Relaxed surfaces of Pt3In2 (P63/mmc)

Miller indices refer to the conventional cell with roughly a = 5.6 Å, c = 13.8 Å. A slab's termination, or an adsorbate's site, needn't be the most stable one. Unless it was free, the lattice is the bulk crystal's, which may come from another functional.

A (10-10) slab (16 In and 24 Pt atoms), relaxed in RPBE:
40
Lattice="5.701 0 0 0 14.0885 0 0 0 22.5687" pbc="T T F"
In 0 1.039 7.208
In 0 6.005 7.208
In 0 10.566 7.244
Pt 2.851 1.006 7.413
Pt 2.851 6.038 7.413
Pt 1.396 8.344 8.015
Pt 4.305 8.344 8.015
Pt 1.396 12.789 8.015
Pt 4.305 12.789 8.015
In 2.851 3.522 8.454
In 2.851 10.566 8.683
Pt 1.424 1.344 9.725
Pt 4.277 1.344 9.725
Pt 1.424 5.7 9.725
Pt 4.277 5.7 9.725
In 0 8.179 10.442
Pt 2.851 8.335 10.401
Pt 2.851 12.798 10.401
In 0 12.953 10.442
In 0 3.522 10.529
In 2.851 10.566 12.039
In 2.851 1.135 12.127
In 2.851 5.909 12.127
Pt 0 1.291 12.167
Pt 0 5.753 12.167
Pt 1.426 8.388 12.844
Pt 4.275 8.388 12.844
Pt 1.426 12.745 12.844
Pt 4.275 12.745 12.844
In 0 3.522 13.886
In 0 10.566 14.115
Pt 1.454 1.3 14.554
Pt 4.247 1.3 14.554
Pt 1.454 5.744 14.554
Pt 4.247 5.744 14.554
Pt 0 8.05 15.156
Pt 0 13.082 15.156
In 2.851 3.522 15.325
In 2.851 8.084 15.361
In 2.851 13.049 15.361

A (10-10) slab with CH3 added as an adsorbate (1 C, 3 H, 32 In and 48 Pt atoms), relaxed in RPBE with the first 40 atoms held:
84
Lattice="11.402 0 0 0 14.0885 0 0 0 22.5687" pbc="T T F"
In 0 1.039 5.958
In 5.701 1.039 5.958
In 0 6.005 5.958
In 5.701 6.005 5.958
In 0 10.566 5.994
In 5.701 10.566 5.994
Pt 2.851 1.006 6.163
Pt 8.552 1.006 6.163
Pt 2.851 6.038 6.163
Pt 8.552 6.038 6.163
Pt 1.396 8.344 6.765
Pt 4.305 8.344 6.765
Pt 7.097 8.344 6.765
Pt 10.006 8.344 6.765
Pt 1.396 12.789 6.765
Pt 4.305 12.789 6.765
Pt 7.097 12.789 6.765
Pt 10.006 12.789 6.765
In 2.851 3.522 7.204
In 8.552 3.522 7.204
In 2.851 10.566 7.433
In 8.552 10.566 7.433
Pt 1.424 1.344 8.475
Pt 4.277 1.344 8.475
Pt 7.125 1.344 8.475
Pt 9.978 1.344 8.475
Pt 1.424 5.7 8.475
Pt 4.277 5.7 8.475
Pt 7.125 5.7 8.475
Pt 9.978 5.7 8.475
In 0 8.179 9.192
In 5.701 8.179 9.192
Pt 2.851 8.335 9.151
Pt 8.552 8.335 9.151
Pt 2.851 12.798 9.151
Pt 8.552 12.798 9.151
In 0 12.953 9.192
In 5.701 12.953 9.192
In 0 3.522 9.279
In 5.701 3.522 9.279
In 2.887 10.553 10.8
In 8.516 10.553 10.8
In 2.851 1.13 10.881
In 8.551 1.13 10.881
Pt 0 1.3 10.928
Pt 5.701 1.3 10.926
Pt 0 5.754 10.906
Pt 5.701 5.771 10.897
In 2.85 5.944 10.876
In 8.552 5.944 10.876
Pt 1.432 8.4 11.595
Pt 4.312 8.373 11.648
Pt 7.09 8.373 11.648
Pt 9.971 8.4 11.596
Pt 1.431 12.738 11.583
Pt 4.277 12.75 11.586
Pt 7.125 12.75 11.586
Pt 9.971 12.738 11.583
In 0.001 3.561 12.64
In 5.701 3.557 12.635
In 5.7 10.525 12.909
In 0 10.591 12.854
Pt 1.462 1.348 13.307
Pt 4.252 1.328 13.31
Pt 7.15 1.328 13.31
Pt 9.941 1.348 13.307
Pt 1.452 5.792 13.298
Pt 4.27 5.806 13.284
Pt 7.135 5.805 13.282
Pt 9.951 5.792 13.298
Pt 0.002 8.097 13.908
Pt 0 13.13 13.872
Pt 5.701 13.083 13.882
In 2.867 3.581 14.061
In 8.536 3.58 14.061
In 2.864 8.125 14.107
In 8.54 8.123 14.109
In 2.851 13.078 14.093
In 8.551 13.078 14.093
Pt 5.701 8.122 14.224
C 5.729 8.021 16.334
H 6.477 7.291 16.67
H 4.754 7.718 16.737
H 5.987 9.009 16.741

A (10-10) slab with CH3 added as an adsorbate (1 C, 3 H, 32 In and 48 Pt atoms), relaxed in RPBE with the first 40 atoms held:
84
Lattice="11.402 0 0 0 14.0885 0 0 0 22.5687" pbc="T T F"
In 0 1.039 5.958
In 5.701 1.039 5.958
In 0 6.005 5.958
In 5.701 6.005 5.958
In 0 10.566 5.994
In 5.701 10.566 5.994
Pt 2.851 1.006 6.163
Pt 8.552 1.006 6.163
Pt 2.851 6.038 6.163
Pt 8.552 6.038 6.163
Pt 1.396 8.344 6.765
Pt 4.305 8.344 6.765
Pt 7.097 8.344 6.765
Pt 10.006 8.344 6.765
Pt 1.396 12.789 6.765
Pt 4.305 12.789 6.765
Pt 7.097 12.789 6.765
Pt 10.006 12.789 6.765
In 2.851 3.522 7.204
In 8.552 3.522 7.204
In 2.851 10.566 7.433
In 8.552 10.566 7.433
Pt 1.424 1.344 8.475
Pt 4.277 1.344 8.475
Pt 7.125 1.344 8.475
Pt 9.978 1.344 8.475
Pt 1.424 5.7 8.475
Pt 4.277 5.7 8.475
Pt 7.125 5.7 8.475
Pt 9.978 5.7 8.475
In 0 8.179 9.192
In 5.701 8.179 9.192
Pt 2.851 8.335 9.151
Pt 8.552 8.335 9.151
Pt 2.851 12.798 9.151
Pt 8.552 12.798 9.151
In 0 12.953 9.192
In 5.701 12.953 9.192
In 0 3.522 9.279
In 5.701 3.522 9.279
In 2.851 10.554 10.799
In 8.552 10.568 10.793
In 2.851 1.13 10.88
In 8.552 1.135 10.877
Pt 0.003 1.299 10.922
Pt 5.698 1.299 10.922
Pt 0.001 5.747 10.914
Pt 5.7 5.747 10.914
In 2.851 5.925 10.872
In 8.552 5.899 10.869
Pt 1.443 8.384 11.65
Pt 4.258 8.384 11.65
Pt 7.129 8.382 11.561
Pt 9.974 8.382 11.561
Pt 1.427 12.742 11.586
Pt 4.274 12.742 11.586
Pt 7.126 12.744 11.59
Pt 9.977 12.744 11.59
In 0.021 3.54 12.644
In 5.68 3.54 12.644
In 0.001 10.559 12.86
In 5.7 10.559 12.86
Pt 1.457 1.319 13.311
Pt 4.244 1.319 13.311
Pt 7.147 1.305 13.299
Pt 9.956 1.305 13.299
Pt 7.169 5.721 13.293
Pt 9.934 5.721 13.293
Pt 1.46 5.807 13.303
Pt 4.241 5.807 13.303
Pt 5.818 8.04 13.882
Pt 11.285 8.04 13.882
Pt 0.006 13.087 13.891
Pt 5.695 13.087 13.891
In 8.552 3.508 14.077
In 2.851 3.567 14.064
In 2.851 13.065 14.098
In 8.552 13.06 14.098
In 2.851 8.114 14.216
In 8.552 8.092 14.168
C 2.851 9.215 16.149
H 1.952 9.839 16.224
H 3.749 9.839 16.224
H 2.851 8.468 16.952
